Relaxed structures from a DFT study of Hf on Si's site at the coherent twin boundary on (111) in Si (Fd-3m)

They can include metastable forms, forms that only their symmetry keeps from distorting, and reference structures, such as a clean host or a free molecule. Many lattices were held, and may come from another functional. Learned potentials proposed many of the starting structures, and made any amorphous part.

A periodic cell with the fault and a point defect at one site (1 Hf and 287 Si atoms), relaxed in r2SCAN:
288
Lattice="11.54 -6.6626 0 0 13.3252 0 0 0 37.7229" pbc="T T T"
Si 9.625 -3.337 0.01
Si 0.002 0.004 0.007
Si 3.839 0.004 0.007
Si 1.92 3.327 0.007
Si 5.756 3.326 0.01
Si 1.92 10.008 0.01
Si 5.765 -3.327 2.339
Si 7.686 0.001 2.339
Si 11.538 -0.001 2.339
Si 9.613 3.336 2.338
Si 3.84 6.662 2.338
Si 7.692 6.663 2.339
Si 9.636 -3.344 2.374
Si 0.007 0.008 2.369
Si 3.832 0.008 2.369
Si 1.919 3.32 2.369
Si 5.742 3.319 2.373
Si 1.919 10.022 2.374
Si 7.689 -4.439 3.117
Si 5.763 -1.107 3.127
Si 9.611 -1.109 3.117
Si 7.69 2.224 3.117
Si 11.537 2.221 3.117
Si 1.919 5.55 3.127
Si 5.767 5.553 3.117
Si 9.616 5.556 3.127
Si 3.841 8.884 3.117
Si 1.919 -1.084 3.206
Si 0.017 2.21 3.206
Si 3.821 2.21 3.206
Si 5.765 -1.109 5.481
Si 9.61 -1.108 5.466
Si 7.69 2.223 5.466
Si 11.535 2.22 5.466
Si 1.918 5.554 5.481
Si 5.767 5.554 5.466
Si 9.612 5.553 5.481
Si 3.842 8.883 5.466
Si 7.687 8.886 5.466
Si 1.919 -1.017 5.588
Si 0.075 2.176 5.588
Si 3.762 2.176 5.588
Si 9.612 -5.543 6.244
Si 11.528 -2.223 6.244
Si 5.765 1.12 6.244
Si 3.849 4.439 6.244
Si 0.003 11.102 6.244
Si 3.835 11.101 6.244
Si 7.69 -2.22 6.252
Si 9.612 1.112 6.251
Si 7.687 4.442 6.252
Si 1.919 7.777 6.252
Si 5.765 7.774 6.251
Si 1.918 1.112 6.709
Si 7.69 -2.22 8.605
Si 11.465 -2.131 8.585
Si 5.877 1.129 8.585
Si 9.612 1.111 8.6
Si 11.495 4.338 8.585
Si 7.689 4.443 8.605
Si 3.913 4.531 8.585
Si 1.919 7.775 8.605
Si 5.765 7.774 8.6
Si 9.501 7.791 8.585
Si 3.884 11 8.585
Si 4.103 -0.149 9.334
Si 1.919 3.634 9.334
Si 11.274 6.512 9.335
Si 9.608 -3.327 9.399
Si 7.741 -0.013 9.403
Si 11.52 0.054 9.402
Si 5.772 3.336 9.399
Si 9.575 3.294 9.402
Si 3.857 6.716 9.402
Si 7.637 6.651 9.402
Si 1.92 9.989 9.399
Si 5.804 9.956 9.403
Hf 1.919 1.111 9.618
Si 3.903 -0.033 11.7
Si 1.92 3.4 11.7
Si 11.478 6.629 11.7
Si 9.604 -3.325 11.767
Si 7.696 0.002 11.77
Si 11.533 0.005 11.77
Si 5.776 3.338 11.767
Si 9.612 3.327 11.77
Si 3.848 6.668 11.77
Si 7.685 6.665 11.77
Si 1.92 9.984 11.767
Si 5.769 9.989 11.77
Si 1.92 1.111 12.459
Si 9.609 -5.542 12.551
Si 7.684 -2.217 12.563
Si 11.527 -2.221 12.551
Si 5.772 1.121 12.551
Si 9.614 1.112 12.569
Si 3.854 4.442 12.551
Si 7.696 4.446 12.563
Si 1.92 7.767 12.563
Si 5.767 7.774 12.569
Si 0.003 11.097 12.551
Si 3.838 11.096 12.551
Si 3.848 -2.222 14.904
Si 7.692 -2.221 14.914
Si 11.538 -2.217 14.904
Si 1.922 1.111 14.854
Si 5.771 1.11 14.904
Si 9.615 1.111 14.918
Si 3.845 4.446 14.904
Si 7.691 4.442 14.914
Si 11.536 4.441 14.904
Si 1.922 7.774 14.914
Si 5.768 7.774 14.918
Si 9.612 7.773 14.904
Si 7.692 -4.441 15.698
Si 1.922 -1.107 15.671
Si 5.768 -1.109 15.694
Si 9.615 -1.11 15.698
Si 0.001 2.22 15.671
Si 3.843 2.221 15.671
Si 7.692 2.222 15.698
Si 11.539 2.222 15.698
Si 1.922 5.552 15.694
Si 5.768 5.553 15.698
Si 9.616 5.553 15.694
Si 3.845 8.884 15.698
Si 1.924 -1.101 18.036
Si 0.008 2.217 18.036
Si 3.839 2.217 18.036
Si 1.923 5.552 18.05
Si 9.617 5.553 18.05
Si 7.695 -4.442 18.053
Si 5.77 -1.11 18.05
Si 9.618 -1.111 18.053
Si 7.692 2.221 18.053
Si 5.769 5.552 18.053
Si 0 8.886 18.053
Si 3.847 8.886 18.053
Si 5.771 -3.33 18.838
Si 9.623 -3.334 18.83
Si 0.001 0.001 18.833
Si 3.846 0.001 18.833
Si 7.693 -0.001 18.838
Si 1.923 3.331 18.833
Si 5.764 3.328 18.83
Si 9.616 3.332 18.838
Si 0.001 6.664 18.838
Si 3.846 6.664 18.838
Si 7.693 6.662 18.838
Si 1.924 10.001 18.83
Si 5.772 -3.33 21.194
Si 9.622 -3.333 21.189
Si 0.002 0.001 21.191
Si 3.847 0.001 21.192
Si 7.695 0 21.194
Si 1.925 3.331 21.192
Si 5.767 3.329 21.189
Si 9.617 3.332 21.194
Si 0.002 6.663 21.194
Si 3.847 6.663 21.194
Si 7.695 6.662 21.194
Si 1.925 9.999 21.189
Si 9.619 -5.553 21.979
Si 3.848 -2.219 21.98
Si 7.697 -2.222 21.978
Si 1.924 1.111 21.98
Si 5.77 1.11 21.979
Si 9.618 1.111 21.98
Si 0.002 4.442 21.979
Si 3.847 4.442 21.979
Si 7.692 4.44 21.978
Si 1.925 7.777 21.978
Si 5.771 7.773 21.98
Si 0.001 11.106 21.979
Si 9.619 -5.552 24.337
Si 3.849 -2.22 24.337
Si 7.697 -2.221 24.336
Si 1.925 1.111 24.337
Si 5.771 1.111 24.337
Si 9.619 1.111 24.337
Si 0.002 4.442 24.337
Si 3.848 4.442 24.337
Si 7.694 4.441 24.335
Si 1.925 7.775 24.335
Si 5.772 7.774 24.337
Si 0.002 11.105 24.337
Si 7.695 -4.442 25.123
Si 1.925 -1.11 25.124
Si 5.773 -1.111 25.122
Si 9.619 -1.11 25.123
Si 0.002 2.221 25.124
Si 3.848 2.221 25.124
Si 7.695 2.221 25.123
Si 1.925 5.554 25.122
Si 5.771 5.552 25.123
Si 9.617 5.552 25.122
Si 0.002 8.884 25.123
Si 3.849 8.884 25.123
Si 7.695 -4.441 27.478
Si 1.925 -1.11 27.479
Si 5.773 -1.11 27.478
Si 9.619 -1.11 27.478
Si 0.002 2.221 27.479
Si 3.848 2.221 27.479
Si 7.695 2.221 27.478
Si 1.925 5.554 27.477
Si 5.772 5.553 27.478
Si 9.618 5.552 27.477
Si 0.002 8.884 27.478
Si 3.849 8.884 27.478
Si 5.772 -3.331 28.268
Si 9.618 -3.331 28.268
Si 0.001 0 28.268
Si 3.849 0 28.268
Si 7.695 0 28.268
Si 1.925 3.333 28.268
Si 5.771 3.332 28.268
Si 9.618 3.332 28.268
Si 0.002 6.663 28.268
Si 3.848 6.663 28.268
Si 7.695 6.663 28.268
Si 1.925 9.995 28.268
Si 5.771 -3.331 30.645
Si 9.618 -3.331 30.643
Si -0.001 0 30.644
Si 3.848 0 30.644
Si 7.694 0 30.645
Si 1.924 3.333 30.644
Si 5.77 3.332 30.643
Si 9.616 3.332 30.645
Si 0.001 6.664 30.645
Si 3.847 6.664 30.645
Si 7.693 6.663 30.645
Si 1.924 9.995 30.643
Si 7.695 -4.441 31.434
Si 1.924 -1.109 31.433
Si 5.772 -1.11 31.436
Si 9.618 -1.11 31.434
Si 0.001 2.221 31.433
Si 3.847 2.221 31.433
Si 7.693 2.221 31.434
Si 1.924 5.554 31.436
Si 5.77 5.552 31.434
Si 9.616 5.552 31.436
Si 0.001 8.885 31.434
Si 3.847 8.885 31.434
Si 7.694 -4.442 33.789
Si 1.922 -1.108 33.787
Si 5.771 -1.111 33.793
Si 9.618 -1.111 33.789
Si 0 2.221 33.787
Si 3.844 2.221 33.787
Si 7.69 2.221 33.789
Si 11.539 2.224 33.789
Si 1.922 5.556 33.793
Si 5.767 5.552 33.789
Si 9.613 5.552 33.793
Si 3.845 8.887 33.789
Si 9.618 -5.552 34.577
Si 3.844 -2.217 34.576
Si 7.697 -2.223 34.578
Si 1.922 1.111 34.576
Si 5.766 1.111 34.576
Si 9.615 1.111 34.571
Si 0 4.441 34.577
Si 3.844 4.441 34.576
Si 7.687 4.44 34.578
Si 1.922 7.779 34.578
Si 5.769 7.774 34.571
Si 0 11.108 34.576
Si 9.619 -5.552 36.934
Si 3.842 -2.214 36.934
Si 7.699 -2.225 36.937
Si 1.92 1.112 36.933
Si 5.761 1.11 36.934
Si 9.614 1.112 36.926
Si 0.001 4.439 36.934
Si 3.84 4.439 36.934
Si 7.681 4.438 36.937
Si 11.539 4.449 36.934
Si 1.92 7.785 36.937
Si 5.767 7.774 36.926
Si 5.767 -3.329 37.709
Si 7.689 0.001 37.709
Si 11.538 0.001 37.709
Si 9.614 3.334 37.709
Si 3.842 6.663 37.709
Si 7.692 6.663 37.709

A periodic cell with the fault and a point defect at one site (1 Hf and 287 Si atoms), relaxed in r2SCAN:
288
Lattice="11.54 -6.6626 0 0 13.3252 0 0 0 37.7229" pbc="T T T"
Si 9.598 -3.321 2.293
Si 3.853 -0.004 2.331
Si 7.696 0 2.332
Si 1.924 3.336 2.331
Si 5.791 3.342 2.293
Si 9.618 3.329 2.332
Si 0 6.662 2.332
Si 3.849 6.662 2.332
Si 7.693 6.662 2.332
Si 11.536 6.659 2.331
Si 1.924 9.97 2.293
Si 5.771 9.992 2.332
Si 7.694 -4.442 3.117
Si 11.514 -4.427 3.068
Si 5.775 -1.113 3.119
Si 9.617 -1.112 3.117
Si 3.875 2.236 3.068
Si 7.695 2.221 3.117
Si 9.615 5.55 3.119
Si 1.924 5.555 3.119
Si 5.772 5.551 3.118
Si 0.002 8.882 3.118
Si 3.847 8.882 3.117
Si 1.925 12.183 3.068
Si 11.354 -4.335 5.396
Si 4.035 2.328 5.396
Si 1.924 11.999 5.397
Si 5.774 -1.113 5.475
Si 9.599 -1.088 5.477
Si 7.724 2.225 5.477
Si 11.532 2.192 5.478
Si 9.615 5.55 5.475
Si 1.924 5.554 5.475
Si 5.79 5.574 5.477
Si 3.858 8.854 5.477
Si 7.666 8.888 5.477
Hf 1.924 1.11 6.25
Si 7.694 -2.221 6.266
Si 11.517 -2.175 6.267
Si 5.823 1.107 6.267
Si 9.618 1.109 6.266
Si 7.695 4.441 6.265
Si 11.513 4.397 6.267
Si 3.872 4.487 6.267
Si 1.925 7.772 6.265
Si 5.771 7.772 6.266
Si 9.566 7.769 6.267
Si 3.876 11.06 6.267
Si 9.616 -5.549 8.625
Si 7.691 -2.22 8.622
Si 11.537 -2.223 8.625
Si 5.773 1.113 8.625
Si 9.618 1.11 8.62
Si 3.852 4.44 8.625
Si 7.698 4.443 8.621
Si 1.924 7.768 8.621
Si 5.771 7.772 8.62
Si 0.003 11.1 8.625
Si 3.845 11.099 8.625
Si 1.925 1.109 8.83
Si 9.614 -3.33 9.414
Si 7.696 0.001 9.412
Si 5.775 3.332 9.414
Si 9.619 3.329 9.412
Si -0.001 6.661 9.412
Si 3.85 6.661 9.413
Si 7.694 6.663 9.412
Si 1.924 9.988 9.414
Si 5.77 9.991 9.413
Si 3.876 -0.017 9.455
Si 1.924 3.362 9.454
Si 11.514 6.646 9.454
Si 5.773 -3.334 11.788
Si 9.619 -3.333 11.79
Si 3.865 -0.011 11.821
Si 7.697 -0.002 11.788
Si 1.924 3.35 11.821
Si 5.77 3.33 11.789
Si 9.616 3.329 11.788
Si 0 6.664 11.788
Si 3.848 6.664 11.788
Si 7.692 6.661 11.788
Si 11.524 6.652 11.821
Si 1.924 9.994 11.789
Si 7.695 -2.222 12.576
Si 11.533 -2.215 12.589
Si 1.924 1.109 12.574
Si 5.781 1.112 12.589
Si 9.617 1.109 12.577
Si 3.855 4.448 12.589
Si 7.693 4.441 12.576
Si 11.538 4.43 12.589
Si 1.924 7.773 12.576
Si 5.771 7.772 12.577
Si 9.608 7.775 12.589
Si 3.85 11.093 12.589
Si 9.613 -5.55 14.939
Si 7.694 -2.222 14.93
Si 11.536 -2.219 14.939
Si 1.925 1.109 14.928
Si 5.776 1.112 14.939
Si 9.618 1.109 14.931
Si 3.853 4.443 14.938
Si 7.695 4.441 14.93
Si 1.924 7.771 14.93
Si 5.771 7.772 14.931
Si 0.001 11.098 14.939
Si 3.848 11.098 14.939
Si 7.691 -4.441 15.719
Si 1.924 -1.112 15.715
Si 5.771 -1.112 15.715
Si 9.614 -1.11 15.719
Si 0.001 2.22 15.715
Si 3.848 2.22 15.715
Si 7.698 2.222 15.719
Si 1.925 5.551 15.715
Si 5.775 5.553 15.719
Si 9.618 5.551 15.715
Si 0.001 8.878 15.719
Si 3.847 8.878 15.719
Si 7.693 -4.442 18.072
Si 1.925 -1.111 18.068
Si 5.772 -1.112 18.069
Si 9.616 -1.11 18.072
Si 0.001 2.22 18.068
Si 3.848 2.22 18.068
Si 7.697 2.221 18.071
Si 1.925 5.551 18.069
Si 5.773 5.552 18.071
Si 9.618 5.551 18.069
Si 0.002 8.88 18.071
Si 3.848 8.88 18.071
Si 5.77 -3.332 18.854
Si 9.618 -3.332 18.852
Si 0.001 -0.001 18.852
Si 3.848 -0.001 18.852
Si 7.693 0 18.854
Si 1.925 3.33 18.852
Si 5.771 3.33 18.852
Si 9.619 3.331 18.854
Si 0.001 6.66 18.854
Si 3.848 6.66 18.854
Si 7.696 6.662 18.854
Si 1.925 9.992 18.852
Si 5.771 -3.332 21.207
Si 9.618 -3.332 21.206
Si 0.001 -0.001 21.205
Si 3.848 -0.001 21.205
Si 7.694 -0.001 21.207
Si 1.925 3.33 21.206
Si 5.771 3.33 21.206
Si 9.619 3.33 21.207
Si 0.001 6.661 21.207
Si 3.848 6.661 21.207
Si 7.695 6.662 21.207
Si 1.925 9.993 21.206
Si 9.618 -5.553 21.99
Si 3.847 -2.222 21.989
Si 7.694 -2.222 21.989
Si 1.925 1.109 21.988
Si 5.771 1.109 21.989
Si 9.618 1.109 21.99
Si 0.001 4.44 21.99
Si 3.848 4.44 21.99
Si 7.695 4.441 21.989
Si 1.925 7.772 21.989
Si 5.771 7.772 21.99
Si 0.002 11.103 21.99
Si 9.618 -5.553 24.343
Si 3.848 -2.222 24.343
Si 7.695 -2.222 24.342
Si 1.925 1.109 24.342
Si 5.771 1.109 24.343
Si 9.618 1.109 24.343
Si 0.002 4.44 24.343
Si 3.848 4.44 24.343
Si 7.695 4.441 24.343
Si 1.925 7.772 24.343
Si 5.772 7.772 24.343
Si 0.002 11.103 24.343
Si 7.695 -4.443 25.125
Si 1.925 -1.112 25.125
Si 5.771 -1.112 25.125
Si 9.618 -1.112 25.125
Si 0.001 2.22 25.125
Si 3.848 2.22 25.125
Si 7.694 2.22 25.125
Si 1.925 5.551 25.125
Si 5.771 5.551 25.125
Si 9.618 5.551 25.125
Si 0.002 8.882 25.125
Si 3.848 8.882 25.125
Si 7.695 -4.443 27.476
Si 1.925 -1.112 27.476
Si 5.772 -1.111 27.476
Si 9.619 -1.112 27.476
Si 0.002 2.22 27.476
Si 3.849 2.22 27.476
Si 7.695 2.22 27.477
Si 1.925 5.551 27.477
Si 5.772 5.551 27.477
Si 9.619 5.551 27.477
Si 0.002 8.883 27.477
Si 3.848 8.883 27.477
Si 5.772 -3.333 28.262
Si 9.618 -3.333 28.263
Si 0.002 -0.001 28.262
Si 3.848 -0.001 28.262
Si 7.695 -0.001 28.262
Si 1.925 3.329 28.262
Si 5.771 3.33 28.264
Si 9.618 3.33 28.262
Si 0.001 6.662 28.262
Si 3.848 6.662 28.262
Si 7.695 6.662 28.262
Si 1.925 9.993 28.264
Si 5.771 -3.332 30.634
Si 9.618 -3.332 30.636
Si 0.003 0 30.633
Si 3.847 0 30.633
Si 7.695 -0.001 30.634
Si 1.925 3.329 30.633
Si 5.771 3.33 30.637
Si 9.618 3.33 30.634
Si 0.001 6.662 30.634
Si 3.849 6.662 30.634
Si 7.695 6.662 30.634
Si 1.925 9.993 30.637
Si 7.695 -4.443 31.422
Si 1.925 -1.111 31.423
Si 5.77 -1.11 31.417
Si 9.618 -1.111 31.422
Si 0.002 2.22 31.423
Si 3.848 2.22 31.423
Si 7.695 2.22 31.422
Si 1.925 5.549 31.417
Si 5.772 5.552 31.422
Si 9.62 5.552 31.417
Si 0.001 8.882 31.422
Si 3.849 8.882 31.422
Si 7.694 -4.442 33.773
Si 1.925 -1.111 33.776
Si 5.768 -1.109 33.766
Si 9.617 -1.111 33.773
Si 0.002 2.22 33.775
Si 3.847 2.22 33.776
Si 7.695 2.22 33.774
Si 1.925 5.547 33.766
Si 5.772 5.552 33.774
Si 9.621 5.553 33.766
Si 0.001 8.882 33.774
Si 3.848 8.882 33.774
Si 7.689 -2.218 34.547
Si 7.701 4.444 34.548
Si 1.925 7.765 34.548
Si 9.618 -5.554 34.555
Si 3.849 -2.222 34.555
Si 1.925 1.11 34.562
Si 5.772 1.109 34.555
Si 9.618 1.109 34.559
Si 0.002 4.441 34.555
Si 3.848 4.441 34.555
Si 5.771 7.772 34.559
Si 0.001 11.103 34.555
Si 9.616 -5.552 36.909
Si 7.683 -2.215 36.898
Si 1.925 1.109 36.918
Si 5.772 1.111 36.909
Si 9.618 1.109 36.914
Si 0 4.441 36.909
Si 3.849 4.442 36.909
Si 7.706 4.448 36.898
Si 1.924 7.759 36.898
Si 5.771 7.772 36.914
Si 0.001 11.102 36.909
Si 3.847 11.102 36.909
Si 5.77 -3.332 37.698
Si 9.603 -3.324 37.67
Si 3.85 -0.002 37.698
Si 7.693 0 37.698
Si 1.925 3.333 37.698
Si 5.786 3.339 37.671
Si 9.619 3.331 37.698
Si 0.001 6.66 37.698
Si 3.848 6.66 37.698
Si 7.696 6.663 37.698
Si 1.924 9.976 37.671
Si -0.001 13.323 37.698

A periodic cell with the fault and a point defect at one site (1 Hf and 287 Si atoms), relaxed in r2SCAN:
288
Lattice="11.54 -6.6626 0 0 13.3252 0 0 0 37.7229" pbc="T T T"
Si 3.846 0.019 0.052
Si 1.939 3.322 0.053
Si 5.754 3.322 0.053
Si 9.614 -3.331 2.326
Si 0 -0.001 2.341
Si 7.693 -0.001 2.341
Si 11.537 0.001 2.326
Si 9.619 3.332 2.326
Si 3.846 6.662 2.341
Si 7.696 6.664 2.326
Si 1.923 9.99 2.326
Si 5.77 9.991 2.326
Si 3.846 0.07 2.43
Si 1.983 3.296 2.43
Si 5.709 3.296 2.43
Si 7.693 -4.442 3.111
Si 11.536 -4.436 3.108
Si 5.766 -1.117 3.108
Si 9.618 -1.112 3.112
Si 7.697 2.227 3.108
Si 1.915 5.553 3.107
Si 5.778 5.552 3.108
Si 9.615 5.551 3.112
Si 0 8.883 3.111
Si 3.846 8.885 3.112
Si 1.927 12.208 3.107
Si 3.846 2.221 3.48
Si 11.426 -4.427 5.452
Si 5.813 -1.217 5.452
Si 9.617 -1.112 5.466
Si 7.806 2.236 5.452
Si 1.852 5.642 5.451
Si 5.841 5.641 5.451
Si 9.617 5.552 5.466
Si -0.001 8.883 5.463
Si 3.846 8.883 5.466
Si 7.693 8.882 5.463
Si 1.881 12.107 5.451
Si 1.661 0.958 6.194
Si 6.031 0.959 6.196
Si 3.847 4.742 6.19
Si 7.731 -2.262 6.259
Si 11.533 -2.217 6.258
Si 9.67 1.096 6.259
Hf 3.846 2.22 6.278
Si 7.701 4.446 6.258
Si 11.502 4.401 6.259
Si 1.907 7.826 6.259
Si 5.785 7.825 6.259
Si 9.563 7.759 6.259
Si 3.847 11.095 6.258
Si 7.697 -2.229 8.609
Si 11.533 -2.219 8.605
Si 1.895 1.092 8.565
Si 5.799 1.092 8.566
Si 9.625 1.109 8.609
Si 7.699 4.444 8.605
Si 11.536 4.433 8.609
Si 3.846 4.473 8.564
Si 1.919 7.778 8.609
Si 5.774 7.779 8.609
Si 9.608 7.771 8.609
Si 3.846 11.096 8.605
Si 5.771 -3.33 9.404
Si 9.618 -3.335 9.404
Si 3.847 0.002 9.356
Si 7.707 -0.009 9.404
Si 1.926 3.328 9.356
Si 5.767 3.328 9.355
Si 9.615 3.328 9.404
Si 0.003 6.661 9.404
Si 3.847 6.676 9.402
Si 7.691 6.661 9.404
Si 11.527 6.654 9.403
Si 1.922 9.995 9.404
Si 3.847 0.005 11.746
Si 1.929 3.327 11.745
Si 5.764 3.327 11.745
Si 5.771 -3.33 11.776
Si 9.618 -3.335 11.776
Si 7.698 -0.004 11.776
Si 9.615 3.328 11.776
Si 0.002 6.661 11.776
Si 3.847 6.666 11.775
Si 7.691 6.661 11.776
Si 11.536 6.659 11.775
Si 1.923 9.995 11.776
Si 1.924 1.11 12.547
Si 5.769 1.11 12.547
Si 3.846 4.439 12.547
Si 3.846 -2.215 12.552
Si 7.695 -2.224 12.565
Si 9.619 1.108 12.565
Si 0.006 4.436 12.552
Si 7.687 4.436 12.552
Si 11.538 4.439 12.565
Si 1.923 7.774 12.564
Si 5.77 7.774 12.564
Si 9.614 7.771 12.565
Si 3.847 -2.216 14.909
Si 7.694 -2.222 14.917
Si 1.925 1.111 14.905
Si 5.768 1.111 14.905
Si 9.618 1.109 14.917
Si 0.005 4.438 14.909
Si 3.847 4.439 14.905
Si 7.689 4.438 14.909
Si 1.924 7.773 14.917
Si 5.77 7.773 14.917
Si 9.616 7.772 14.917
Si -0.001 11.103 14.917
Si 1.923 -1.109 15.697
Si 5.77 -1.109 15.697
Si 9.62 -1.114 15.697
Si 0.002 2.218 15.697
Si 3.847 2.22 15.695
Si 7.691 2.218 15.697
Si 1.925 5.55 15.697
Si 5.768 5.55 15.697
Si 9.613 5.549 15.697
Si 0 8.882 15.703
Si 3.847 8.887 15.697
Si 7.693 8.882 15.703
Si 7.693 -4.442 18.058
Si 1.924 -1.11 18.054
Si 5.77 -1.11 18.054
Si 9.619 -1.112 18.054
Si 0.002 2.22 18.054
Si 3.847 2.22 18.053
Si 7.692 2.22 18.054
Si 1.925 5.551 18.054
Si 5.769 5.551 18.054
Si 9.615 5.55 18.054
Si 0 8.883 18.058
Si 3.847 8.885 18.054
Si 5.77 -3.331 18.842
Si 9.618 -3.333 18.842
Si 3.847 0 18.841
Si 7.694 -0.001 18.84
Si 1.924 3.33 18.841
Si 5.769 3.33 18.841
Si 9.615 3.33 18.842
Si 0.001 6.661 18.842
Si 3.847 6.663 18.84
Si 7.692 6.661 18.842
Si 1.923 9.995 18.842
Si -0.001 13.324 18.84
Si 5.77 -3.331 21.198
Si 9.618 -3.332 21.198
Si -0.001 -0.001 21.197
Si 3.847 0 21.198
Si 7.694 -0.001 21.197
Si 1.924 3.331 21.198
Si 5.77 3.331 21.198
Si 9.616 3.331 21.198
Si 0.001 6.662 21.198
Si 3.847 6.663 21.197
Si 7.693 6.662 21.198
Si 1.924 9.995 21.198
Si 9.616 -5.553 21.985
Si 3.847 -2.221 21.986
Si 7.694 -2.221 21.984
Si 1.923 1.11 21.984
Si 5.77 1.11 21.984
Si 9.617 1.11 21.984
Si 0 4.441 21.986
Si 3.847 4.442 21.984
Si 7.693 4.441 21.986
Si 1.923 7.773 21.984
Si 5.77 7.773 21.984
Si -0.001 11.104 21.984
Si 9.616 -5.552 24.341
Si 3.847 -2.22 24.342
Si 7.694 -2.221 24.341
Si 1.923 1.111 24.34
Si 5.77 1.111 24.34
Si 9.617 1.11 24.341
Si 0.001 4.442 24.342
Si 3.847 4.442 24.34
Si 7.693 4.442 24.342
Si 1.924 7.774 24.341
Si 5.77 7.774 24.341
Si 0 11.105 24.341
Si 7.693 -4.442 25.128
Si 1.923 -1.11 25.127
Si 5.771 -1.11 25.127
Si 9.617 -1.11 25.128
Si 0 2.22 25.128
Si 3.847 2.221 25.125
Si 7.693 2.22 25.127
Si 1.924 5.553 25.127
Si 5.769 5.553 25.127
Si 9.616 5.552 25.128
Si 0 8.884 25.128
Si 3.847 8.884 25.128
Si 7.693 -4.441 27.483
Si 1.923 -1.109 27.482
Si 5.771 -1.109 27.482
Si 9.618 -1.11 27.482
Si 0.001 2.22 27.482
Si 3.847 2.222 27.48
Si 7.693 2.22 27.482
Si 1.925 5.553 27.482
Si 5.769 5.553 27.482
Si 9.616 5.552 27.483
Si 0 8.884 27.483
Si 3.847 8.885 27.482
Si 11.538 -6.663 28.274
Si 5.77 -3.33 28.271
Si 9.618 -3.331 28.272
Si 3.847 0.001 28.27
Si 7.695 0 28.274
Si 1.924 3.332 28.27
Si 5.769 3.332 28.27
Si 9.616 3.331 28.271
Si 0.001 6.663 28.271
Si 3.847 6.665 28.274
Si 7.692 6.663 28.271
Si 1.923 9.996 28.271
Si 5.77 -3.328 30.647
Si 9.619 -3.332 30.647
Si 3.846 0.002 30.645
Si 1.924 3.331 30.645
Si 5.769 3.331 30.645
Si 9.614 3.33 30.647
Si 0.002 6.662 30.647
Si 7.691 6.662 30.647
Si 1.923 9.997 30.647
Si 7.696 -0.001 30.65
Si 3.847 6.666 30.65
Si 11.537 6.662 30.65
Si 7.693 -4.441 31.433
Si 1.924 -1.107 31.437
Si 5.769 -1.107 31.437
Si 9.621 -1.112 31.438
Si 0.003 2.221 31.437
Si 3.847 2.222 31.437
Si 7.69 2.221 31.437
Si 1.925 5.551 31.437
Si 5.768 5.551 31.437
Si 9.612 5.55 31.438
Si 0 8.884 31.433
Si 3.847 8.889 31.438
Si 7.693 -4.442 33.786
Si 1.924 -1.105 33.792
Si 5.768 -1.105 33.792
Si 9.624 -1.114 33.794
Si 0.005 2.22 33.792
Si 3.846 2.221 33.792
Si 7.688 2.22 33.792
Si 1.927 5.549 33.792
Si 5.766 5.549 33.792
Si 9.609 5.548 33.794
Si 0 8.884 33.786
Si 3.846 8.892 33.794
Si 9.618 -5.552 34.568
Si 3.847 -2.21 34.588
Si 7.693 -2.219 34.568
Si 1.927 1.113 34.587
Si 5.766 1.113 34.587
Si 9.615 1.11 34.568
Si 0.009 4.437 34.588
Si 3.847 4.438 34.587
Si 7.684 4.437 34.588
Si 1.924 7.773 34.568
Si 5.769 7.773 34.568
Si 0 11.106 34.568
Si 9.62 -5.553 36.92
Si 3.846 -2.2 36.949
Si 7.692 -2.218 36.92
Si 1.933 1.116 36.948
Si 5.76 1.116 36.948
Si 9.613 1.11 36.92
Si 0.018 4.431 36.949
Si 3.846 4.431 36.948
Si 7.675 4.431 36.949
Si 1.925 7.77 36.92
Si 5.768 7.77 36.92
Si 0.001 11.107 36.92
Si 9.615 -3.329 37.699
Si 0.003 0.002 37.709
Si 7.69 0.002 37.709
Si 11.537 0 37.699
Si 9.618 3.333 37.699
Si 3.846 6.66 37.709
Si 7.696 6.663 37.699
Si 1.924 9.992 37.699
Si 5.769 9.992 37.699
